Relaxed structures: Cmcm FeAl6(001) on R3m MoS2(0001)

3 cells of FeAl6(001) on 8 of MoS2(0001), with [010] along [1-210]; the film is strained by −0.4% and −0.5% in the plane and +0.5% along its normal. The learned potential PET-MAD placed the film on the substrate, for up to three pairs of terminations. DFT then relaxed up to 6 Å on each side of the interface, with the rest of the substrate held and the rest of the film rigid, and the same atoms of each slab alone.

The interface (54 Al, 9 Fe, 32 Mo and 64 S atoms), relaxed in r2SCAN+rVV10:
159
Lattice="-6.3551 0 0 3.1776 -11.0074 0 0 0 50.4" pbc="T T F"
S -1.591 -10.081 7.1
S 1.587 -10.081 7.1
S -3.18 -7.329 7.1
S -0.002 -7.329 7.1
S -4.768 -4.577 7.1
S -1.591 -4.577 7.1
S -3.18 -1.825 7.1
S -0.002 -1.825 7.1
Mo -0.003 -10.999 8.654
Mo 3.175 -10.999 8.654
Mo -1.591 -8.247 8.654
Mo 1.586 -8.247 8.654
Mo -3.18 -5.495 8.654
Mo -0.003 -5.495 8.654
Mo -4.769 -2.743 8.654
Mo -1.591 -2.743 8.654
S -1.591 -10.08 10.208
S 1.587 -10.08 10.208
S -3.179 -7.328 10.208
S -0.002 -7.328 10.208
S -4.768 -4.576 10.208
S -1.591 -4.576 10.208
S -3.18 -1.824 10.208
S -0.002 -1.824 10.208
S -1.589 -8.255 13.243
S 1.589 -8.255 13.243
S -3.178 -5.504 13.243
S 0 -5.504 13.243
S -4.766 -2.752 13.243
S -1.589 -2.752 13.243
S -3.178 0 13.243
S 0 0 13.243
Mo -3.178 -9.173 14.797
Mo 0 -9.173 14.797
Mo -1.589 -6.421 14.797
Mo 1.589 -6.421 14.797
Mo -3.178 -3.669 14.797
Mo 0 -3.669 14.797
Mo -4.766 -0.917 14.797
Mo -1.589 -0.917 14.797
S -1.589 -8.255 16.353
S 1.589 -8.255 16.353
S -3.178 -5.504 16.353
S 0 -5.504 16.353
S -4.766 -2.752 16.353
S -1.589 -2.752 16.353
S -3.178 0 16.353
S 0 0 16.353
S -3.178 -9.173 19.446
S 0 -9.173 19.446
S -1.589 -6.421 19.446
S 1.589 -6.421 19.446
S -3.178 -3.669 19.446
S 0 -3.669 19.446
S -4.766 -0.917 19.446
S -1.589 -0.917 19.446
Mo -1.589 -10.09 21
Mo 1.589 -10.09 21
Mo -3.178 -7.338 21
Mo 0 -7.338 21
Mo -4.766 -4.586 21
Mo -1.589 -4.586 21
Mo -3.178 -1.835 21
Mo 0 -1.835 21
S -3.178 -9.173 22.555
S 0 -9.173 22.555
S -1.589 -6.421 22.555
S 1.589 -6.421 22.555
S -3.178 -3.669 22.555
S 0 -3.669 22.555
S -4.766 -0.917 22.555
S -1.589 -0.917 22.555
S 1.575 -10.096 25.528
S -1.607 -10.104 25.58
S -3.222 -7.357 25.57
S -0.012 -7.362 25.575
S -4.795 -4.605 25.552
S -1.618 -4.602 25.559
S -3.226 -1.834 25.568
S -0.025 -1.845 25.565
Mo 0.041 -10.997 27.096
Mo 3.103 -11.005 27.118
Mo 1.573 -8.31 27.147
Mo -1.625 -8.242 27.099
Mo -3.224 -5.516 27.116
Mo -0.011 -5.518 27.117
Mo -4.804 -2.795 27.108
Mo -1.629 -2.76 27.095
S -1.616 -10.078 28.639
S -0.003 -7.335 28.718
S -4.795 -4.657 28.728
S -1.621 -4.588 28.699
S -0.048 -1.858 28.713
S -3.212 -1.844 28.696
S 1.654 -10.083 28.815
S -3.256 -7.327 28.759
Al -1.766 -2.751 30.425
Al 1.421 -6.432 30.487
Al -2.869 -9.934 30.675
Al 0.19 -8.65 32.415
Al -2.982 -0.415 32.407
Al -2.967 -7.731 32.524
Al -2.985 -4.957 32.461
Al 0.21 -4.119 32.452
Al 0.193 -1.311 32.462
Fe -1.835 -10.041 32.646
Fe -1.8 -2.711 32.634
Fe 1.377 -6.371 32.676
Al -0.806 -6.373 33.49
Al -3.988 -2.683 33.467
Al 2.372 -10.036 33.57
Al -1.623 -8.758 34.696
Al 1.52 -7.662 34.704
Al -4.797 -5.076 34.7
Al -1.635 -3.993 34.693
Al -1.644 -1.418 34.681
Al -4.814 -0.327 34.69
Al 0.678 -10.049 35.517
Al -2.494 -6.378 35.499
Al 0.692 -2.704 35.503
Fe -1.33 -10.047 36.865
Al -3.424 -8.713 36.863
Al -0.26 -7.701 36.861
Fe -4.508 -6.378 36.865
Al -0.246 -5.043 36.863
Al -3.438 -4.032 36.861
Fe -1.33 -2.709 36.865
Al -3.424 -1.374 36.863
Al -0.26 -0.363 36.861
Al 0.677 -10.054 38.174
Al -2.501 -6.385 38.174
Al 0.677 -2.716 38.174
Al -1.599 -8.771 39.034
Al 1.569 -7.66 39.028
Al -4.777 -5.101 39.034
Al -1.609 -3.991 39.028
Al -1.599 -1.432 39.034
Al -4.786 -0.322 39.028
Al 2.479 -10.046 39.988
Al -0.699 -6.377 39.988
Al -3.876 -2.708 39.988
Fe -1.835 -10.051 41.158
Al 0.263 -8.7 41.207
Al -2.911 -7.726 41.218
Fe 1.342 -6.382 41.158
Al -2.914 -5.031 41.207
Al 0.266 -4.057 41.218
Fe -1.835 -2.713 41.158
Al 0.263 -1.362 41.207
Al -2.911 -0.388 41.218
Al 2.482 -10.051 42.71
Al -0.696 -6.381 42.71
Al -3.873 -2.712 42.71
Al -1.496 -8.784 43.373
Al 1.654 -7.665 43.377
Al -4.674 -5.115 43.373
Al -1.523 -3.996 43.377
Al -1.496 -1.446 43.373
Al -4.701 -0.327 43.377

The strained slab of Cmcm FeAl6(001) alone (54 Al and 9 Fe atoms), relaxed in r2SCAN+rVV10:
63
Lattice="-6.3551 0 0 3.1776 -11.0074 0 0 0 25.6" pbc="T T F"
Al 2.485 -10.042 6.716
Al -0.693 -6.372 6.716
Al -3.87 -2.703 6.716
Al 0.222 -8.701 7.888
Al -2.954 -7.718 7.893
Al -2.955 -5.032 7.888
Al 0.224 -4.049 7.894
Al 0.222 -1.363 7.888
Al -2.954 -0.38 7.894
Fe -1.899 -10.044 8.12
Fe 1.279 -6.375 8.12
Fe -1.898 -2.706 8.12
Al 2.455 -10.043 9.331
Al -0.723 -6.374 9.331
Al -3.9 -2.705 9.331
Al -1.647 -8.757 10.166
Al 1.523 -7.666 10.168
Al -4.825 -5.088 10.166
Al -1.654 -3.997 10.168
Al -1.647 -1.419 10.166
Al -4.832 -0.328 10.168
Al 0.607 -10.046 11.036
Al -2.571 -6.377 11.036
Al 0.606 -2.708 11.036
Fe -1.385 -10.05 12.358
Al -3.478 -8.715 12.357
Al -0.315 -7.704 12.355
Fe 1.793 -6.38 12.358
Al -0.301 -5.046 12.357
Al -3.492 -4.034 12.355
Fe -1.385 -2.711 12.358
Al -3.478 -1.377 12.357
Al -0.315 -0.365 12.355
Al 0.622 -10.057 13.667
Al -2.555 -6.387 13.667
Al 0.622 -2.718 13.667
Al -1.654 -8.773 14.527
Al 1.514 -7.662 14.521
Al -4.832 -5.104 14.527
Al -1.663 -3.993 14.521
Al -1.654 -1.435 14.527
Al -4.841 -0.324 14.521
Al 2.424 -10.048 15.482
Al -0.753 -6.379 15.482
Al -3.931 -2.71 15.482
Fe -1.89 -10.053 16.652
Al 0.209 -8.702 16.7
Al -2.966 -7.728 16.711
Fe 1.287 -6.384 16.652
Al -2.969 -5.033 16.7
Al 0.212 -4.059 16.711
Fe -1.89 -2.715 16.652
Al 0.209 -1.364 16.7
Al -2.966 -0.39 16.711
Al 2.427 -10.053 18.203
Al -0.751 -6.384 18.203
Al -3.928 -2.715 18.203
Al -1.551 -8.787 18.866
Al 1.6 -7.668 18.87
Al -4.729 -5.117 18.866
Al -1.578 -3.999 18.87
Al -1.551 -1.448 18.866
Al -4.755 -0.33 18.87

The interface (54 Al, 9 Fe, 32 Mo and 64 S atoms), relaxed in r2SCAN+rVV10:
159
Lattice="-6.3551 0 0 3.1776 -11.0074 0 0 0 50.4" pbc="T T F"
S -1.591 -10.081 7.294
S 1.587 -10.081 7.294
S -3.18 -7.329 7.294
S -0.002 -7.329 7.294
S -4.768 -4.577 7.294
S -1.591 -4.577 7.294
S -3.18 -1.825 7.294
S -0.002 -1.825 7.294
Mo -0.003 -10.999 8.849
Mo 3.175 -10.999 8.849
Mo -1.591 -8.247 8.849
Mo 1.586 -8.247 8.849
Mo -3.18 -5.495 8.849
Mo -0.003 -5.495 8.849
Mo -4.769 -2.743 8.849
Mo -1.591 -2.743 8.849
S -1.591 -10.08 10.403
S 1.587 -10.08 10.403
S -3.179 -7.328 10.403
S -0.002 -7.328 10.403
S -4.768 -4.576 10.403
S -1.591 -4.576 10.403
S -3.18 -1.824 10.403
S -0.002 -1.824 10.403
S -1.589 -8.255 13.438
S 1.589 -8.255 13.438
S -3.178 -5.504 13.438
S 0 -5.504 13.438
S -4.766 -2.752 13.438
S -1.589 -2.752 13.438
S -3.178 0 13.438
S 0 0 13.438
Mo -3.178 -9.173 14.992
Mo 0 -9.173 14.992
Mo -1.589 -6.421 14.992
Mo 1.589 -6.421 14.992
Mo -3.178 -3.669 14.992
Mo 0 -3.669 14.992
Mo -4.766 -0.917 14.992
Mo -1.589 -0.917 14.992
S -1.589 -8.255 16.547
S 1.589 -8.255 16.547
S -3.178 -5.504 16.547
S 0 -5.504 16.547
S -4.766 -2.752 16.547
S -1.589 -2.752 16.547
S -3.178 0 16.547
S 0 0 16.547
S -3.178 -9.173 19.64
S 0 -9.173 19.64
S -1.589 -6.421 19.64
S 1.589 -6.421 19.64
S -3.178 -3.669 19.64
S 0 -3.669 19.64
S -4.766 -0.917 19.64
S -1.589 -0.917 19.64
Mo -1.589 -10.09 21.195
Mo 1.589 -10.09 21.195
Mo -3.178 -7.338 21.195
Mo 0 -7.338 21.195
Mo -4.766 -4.586 21.195
Mo -1.589 -4.586 21.195
Mo -3.178 -1.835 21.195
Mo 0 -1.835 21.195
S -3.178 -9.173 22.75
S 0 -9.173 22.75
S -1.589 -6.421 22.75
S 1.589 -6.421 22.75
S -3.178 -3.669 22.75
S 0 -3.669 22.75
S -4.766 -0.917 22.75
S -1.589 -0.917 22.75
S 1.584 -10.1 25.748
S -1.587 -10.1 25.755
S -3.175 -7.347 25.756
S -0.002 -7.334 25.773
S -4.777 -4.604 25.774
S -1.592 -4.591 25.773
S -3.179 -1.851 25.766
S -0.011 -1.849 25.768
Mo -1.592 -8.27 27.312
Mo 1.593 -8.273 27.303
Mo -3.174 -5.519 27.32
Mo -0.018 -5.505 27.33
Mo -4.769 -2.756 27.321
Mo -1.603 -2.762 27.328
Mo -3.175 -0.007 27.314
Mo -0.003 0 27.304
S -1.593 -10.111 28.88
S 1.584 -10.092 28.88
S -3.181 -7.359 28.879
S 0.014 -7.388 28.896
S -4.767 -4.591 28.879
S -1.631 -4.587 28.924
S -3.192 -1.832 28.893
S 0.025 -1.808 28.893
Al 0.358 -8.148 31.226
Al -2.648 -4.584 31.184
Al -5.944 -1.045 31.214
Al 1.419 -10.629 32.168
Al -1.719 -9.622 32.19
Al -1.841 -6.961 32.242
Al 1.573 -5.938 32.226
Al -4.84 -3.306 32.229
Al -1.747 -2.271 32.257
Al 2.346 -8.338 33.085
Al -0.764 -4.642 33.05
Al -3.989 -0.943 33.077
Al -3.077 -10.63 34.443
Al 0.094 -6.958 34.407
Fe 1.195 -4.639 34.432
Al 0.106 -2.31 34.445
Al 0.099 -9.65 34.467
Fe -1.999 -8.314 34.458
Al -3.066 -5.981 34.512
Al -3.068 -3.284 34.472
Fe -1.994 -0.958 34.459
Al 2.355 -8.303 35.738
Al -0.831 -4.632 35.706
Al -4.002 -0.964 35.733
Al 1.472 -10.694 36.624
Al -1.749 -9.605 36.629
Al -1.69 -7.029 36.623
Al 1.419 -5.932 36.629
Al -4.889 -3.359 36.623
Al -1.734 -2.261 36.629
Al 0.55 -8.328 37.519
Al -2.627 -4.659 37.519
Al -5.805 -0.99 37.519
Al -0.389 -10.651 38.802
Al 2.788 -9.656 38.835
Fe -1.46 -8.319 38.786
Al -3.567 -6.982 38.802
Al -0.39 -5.987 38.835
Fe -4.638 -4.649 38.786
Al -0.389 -3.313 38.802
Al -3.567 -2.317 38.835
Fe -1.46 -0.98 38.786
Al 0.528 -8.321 40.179
Al -2.649 -4.652 40.179
Al -5.827 -0.983 40.179
Al 1.407 -10.714 40.965
Al -1.76 -9.603 40.965
Al -1.77 -7.045 40.965
Al 1.418 -5.934 40.965
Al -4.948 -3.376 40.965
Al -1.76 -2.264 40.965
Al 2.293 -8.322 42.103
Al -0.884 -4.653 42.103
Al -4.062 -0.984 42.103
Fe -1.904 -8.323 42.961
Fe 1.273 -4.654 42.961
Fe -1.904 -0.985 42.961
Al -3.125 -10.538 43.231
Al 0.055 -9.773 43.223
Al 0.052 -6.869 43.231
Al -3.122 -6.104 43.223
Al -3.125 -3.2 43.231
Al 0.055 -2.435 43.223

The strained slab of Cmcm FeAl6(001) alone (54 Al and 9 Fe atoms), relaxed in r2SCAN+rVV10:
63
Lattice="-6.3551 0 0 3.1776 -11.0074 0 0 0 25.6" pbc="T T F"
Al -5.799 -0.962 6.489
Al 0.188 -8.409 7.329
Al -2.973 -4.486 7.298
Al -2.061 -9.693 7.817
Al -5.24 -3.239 7.823
Al 1.589 -10.67 7.884
Al -1.943 -6.94 7.887
Al 1.294 -5.989 7.894
Al -1.564 -2.253 7.89
Al -4.035 -0.966 8.625
Al 2.3 -8.284 8.868
Al -0.875 -4.667 8.856
Al -3.121 -3.252 10.032
Al 0.064 -9.686 10.054
Fe -1.999 -8.288 10.127
Fe 1.175 -4.661 10.124
Fe -2.067 -0.968 10.087
Al -3.115 -10.637 10.165
Al 0.088 -6.98 10.174
Al -3.087 -5.961 10.196
Al 0.065 -2.307 10.181
Al -4.085 -0.966 11.319
Al 2.367 -8.32 11.476
Al -0.816 -4.615 11.468
Al 1.408 -10.699 12.296
Al -1.737 -9.607 12.301
Al -1.719 -7.027 12.313
Al 1.417 -5.933 12.318
Al -4.878 -3.354 12.295
Al -1.808 -2.26 12.299
Al 0.522 -8.328 13.199
Al -2.655 -4.659 13.199
Al -5.833 -0.99 13.199
Al -0.417 -10.651 14.482
Al 2.76 -9.656 14.515
Fe -1.488 -8.319 14.466
Al -3.595 -6.982 14.482
Al -0.418 -5.987 14.515
Fe -4.666 -4.649 14.466
Al -0.417 -3.313 14.482
Al -3.596 -2.317 14.515
Fe -1.488 -0.98 14.466
Al 0.5 -8.321 15.859
Al -2.677 -4.652 15.859
Al -5.855 -0.983 15.859
Al 1.379 -10.714 16.645
Al -1.788 -9.603 16.645
Al -1.798 -7.045 16.645
Al 1.39 -5.934 16.645
Al -4.976 -3.376 16.645
Al -1.788 -2.264 16.645
Al 2.265 -8.322 17.783
Al -0.912 -4.653 17.783
Al -4.09 -0.984 17.783
Fe -1.932 -8.323 18.642
Fe 1.245 -4.654 18.642
Fe -1.933 -0.985 18.642
Al -3.153 -10.538 18.911
Al 0.027 -9.773 18.903
Al 0.024 -6.869 18.911
Al -3.151 -6.104 18.903
Al -3.153 -3.2 18.911
Al 0.027 -2.435 18.903

The interface (54 Al, 9 Fe, 32 Mo and 64 S atoms), relaxed in r2SCAN+rVV10:
159
Lattice="-6.3551 0 0 3.1776 -11.0074 0 0 0 50.4" pbc="T T F"
S -1.591 -10.081 7.253
S 1.587 -10.081 7.253
S -3.18 -7.329 7.253
S -0.002 -7.329 7.253
S -4.768 -4.577 7.253
S -1.591 -4.577 7.253
S -3.18 -1.825 7.253
S -0.002 -1.825 7.253
Mo -0.003 -10.999 8.808
Mo 3.175 -10.999 8.808
Mo -1.591 -8.247 8.808
Mo 1.586 -8.247 8.808
Mo -3.18 -5.495 8.808
Mo -0.003 -5.495 8.808
Mo -4.769 -2.743 8.808
Mo -1.591 -2.743 8.808
S -1.591 -10.08 10.362
S 1.587 -10.08 10.362
S -3.179 -7.328 10.362
S -0.002 -7.328 10.362
S -4.768 -4.576 10.362
S -1.591 -4.576 10.362
S -3.18 -1.824 10.362
S -0.002 -1.824 10.362
S -1.589 -8.255 13.397
S 1.589 -8.255 13.397
S -3.178 -5.504 13.397
S 0 -5.504 13.397
S -4.766 -2.752 13.397
S -1.589 -2.752 13.397
S -3.178 0 13.397
S 0 0 13.397
Mo -3.178 -9.173 14.951
Mo 0 -9.173 14.951
Mo -1.589 -6.421 14.951
Mo 1.589 -6.421 14.951
Mo -3.178 -3.669 14.951
Mo 0 -3.669 14.951
Mo -4.766 -0.917 14.951
Mo -1.589 -0.917 14.951
S -1.589 -8.255 16.506
S 1.589 -8.255 16.506
S -3.178 -5.504 16.506
S 0 -5.504 16.506
S -4.766 -2.752 16.506
S -1.589 -2.752 16.506
S -3.178 0 16.506
S 0 0 16.506
S -3.178 -9.173 19.599
S 0 -9.173 19.599
S -1.589 -6.421 19.599
S 1.589 -6.421 19.599
S -3.178 -3.669 19.599
S 0 -3.669 19.599
S -4.766 -0.917 19.599
S -1.589 -0.917 19.599
Mo -1.589 -10.09 21.154
Mo 1.589 -10.09 21.154
Mo -3.178 -7.338 21.154
Mo 0 -7.338 21.154
Mo -4.766 -4.586 21.154
Mo -1.589 -4.586 21.154
Mo -3.178 -1.835 21.154
Mo 0 -1.835 21.154
S -3.178 -9.173 22.709
S 0 -9.173 22.709
S -1.589 -6.421 22.709
S 1.589 -6.421 22.709
S -3.178 -3.669 22.709
S 0 -3.669 22.709
S -4.766 -0.917 22.709
S -1.589 -0.917 22.709
S -1.58 -10.121 25.694
S 1.62 -10.118 25.694
S -3.181 -7.36 25.685
S -0.005 -7.362 25.694
S -4.763 -4.597 25.682
S -1.569 -4.604 25.687
S -3.154 -1.864 25.693
S 0.014 -1.855 25.695
Mo -1.596 -8.286 27.236
Mo 1.587 -8.281 27.24
Mo -3.174 -5.51 27.222
Mo 0.014 -5.52 27.241
Mo -4.756 -2.773 27.239
Mo -6.334 -0.039 27.247
Mo -3.149 -0.022 27.238
Mo -1.564 -2.777 27.253
S -1.541 -10.118 28.832
S 1.602 -10.125 28.836
S -0.022 -7.384 28.798
S -3.204 -7.314 28.809
S -4.708 -4.589 28.842
S -1.591 -4.612 28.821
S -3.155 -1.855 28.796
S 0.003 -1.886 28.894
Al -0.518 -10.391 31.16
Al -0.212 -7.797 31.21
Al -3.838 -6.832 31.188
Al -3.507 -4.208 31.175
Al -0.606 -3.067 31.213
Al -0.59 -0.378 31.208
Al -2.875 -1.749 31.815
Al -2.836 -9.078 31.934
Al 0.329 -5.38 31.921
Al -1.836 -6.769 33.159
Al -5.017 -3.09 33.201
Al 1.326 -10.414 33.322
Fe -0.755 -9.078 33.33
Fe -3.928 -5.398 33.333
Fe -0.764 -1.736 33.328
Al -5.035 -0.394 33.3
Al 1.352 -7.73 33.437
Al -1.841 -4.068 33.406
Al -2.8 -1.728 34.529
Al -2.766 -9.068 34.58
Al 0.41 -5.398 34.58
Al -0.496 -10.341 35.478
Al -0.56 -7.756 35.486
Al -3.636 -6.659 35.481
Al -3.738 -4.083 35.485
Al -0.476 -2.991 35.476
Al -0.548 -0.428 35.49
Al 1.745 -9.032 36.357
Al -1.433 -5.363 36.357
Al -4.61 -1.693 36.357
Al -2.353 -10.373 37.668
Fe -0.26 -9.039 37.669
Al -2.367 -7.716 37.666
Al 0.824 -6.704 37.668
Fe -3.437 -5.37 37.669
Al 0.81 -4.047 37.666
Al -2.354 -3.035 37.668
Fe -0.26 -1.701 37.669
Al -2.367 -0.378 37.666
Al 1.725 -9.038 38.981
Al -1.453 -5.369 38.981
Al -4.63 -1.7 38.981
Al -0.507 -10.335 39.843
Al -0.532 -7.755 39.834
Al -3.685 -6.665 39.843
Al -3.71 -4.086 39.834
Al -0.507 -2.996 39.843
Al -0.532 -0.416 39.834
Al -2.757 -9.054 40.678
Al 0.421 -5.385 40.678
Al -2.757 -1.716 40.678
Fe -0.757 -9.047 41.895
Fe -3.934 -5.378 41.895
Fe -0.756 -1.709 41.895
Al 1.381 -10.39 42.115
Al 1.384 -7.713 42.097
Al -1.796 -6.721 42.115
Al -1.794 -4.043 42.097
Al -4.974 -3.051 42.115
Al -4.972 -0.374 42.097
Al -2.708 -9.052 43.297
Al 0.469 -5.383 43.297
Al -2.708 -1.713 43.297

The strained slab of Cmcm FeAl6(001) alone (54 Al and 9 Fe atoms), relaxed in r2SCAN+rVV10:
63
Lattice="-6.3551 0 0 3.1776 -11.0074 0 0 0 25.6" pbc="T T F"
Al -0.623 -10.462 6.645
Al -3.801 -6.793 6.645
Al -0.623 -3.124 6.645
Al -0.253 -7.937 6.749
Al -3.43 -4.267 6.749
Al -0.252 -0.599 6.749
Al -2.785 -9.085 7.386
Al 0.392 -5.416 7.386
Al -2.785 -1.747 7.386
Al 1.336 -10.454 8.753
Al -1.842 -6.785 8.754
Al -5.019 -3.116 8.754
Fe -0.747 -9.094 8.965
Al 1.355 -7.738 8.96
Fe -3.925 -5.425 8.965
Al -1.823 -4.069 8.96
Fe -0.747 -1.755 8.965
Al -5 -0.4 8.961
Al -2.797 -9.085 10.121
Al 0.38 -5.416 10.121
Al -2.797 -1.747 10.121
Al -0.454 -10.339 11.074
Al -0.574 -7.77 11.082
Al -3.631 -6.67 11.073
Al -3.751 -4.101 11.082
Al -0.454 -3.001 11.073
Al -0.574 -0.431 11.082
Al 1.765 -9.032 11.955
Al -1.413 -5.363 11.955
Al -4.59 -1.694 11.955
Al -2.333 -10.374 13.266
Fe -0.24 -9.039 13.268
Al -2.347 -7.716 13.264
Al 0.844 -6.705 13.266
Fe -3.417 -5.37 13.268
Al 0.83 -4.047 13.264
Al -2.334 -3.035 13.266
Fe -0.24 -1.701 13.268
Al -2.347 -0.378 13.264
Al 1.745 -9.039 14.579
Al -1.433 -5.369 14.579
Al -4.61 -1.7 14.579
Al -0.487 -10.335 15.441
Al -0.512 -7.755 15.433
Al -3.665 -6.666 15.441
Al -3.69 -4.086 15.433
Al -0.487 -2.997 15.441
Al -0.512 -0.417 15.433
Al -2.737 -9.054 16.277
Al 0.44 -5.385 16.277
Al -2.737 -1.716 16.277
Fe -0.737 -9.048 17.493
Fe -3.914 -5.379 17.493
Fe -0.737 -1.709 17.493
Al 1.401 -10.39 17.713
Al 1.404 -7.713 17.695
Al -1.776 -6.721 17.713
Al -1.774 -4.044 17.695
Al -4.954 -3.052 17.713
Al -4.952 -0.375 17.695
Al -2.688 -9.052 18.895
Al 0.489 -5.383 18.895
Al -2.688 -1.714 18.895
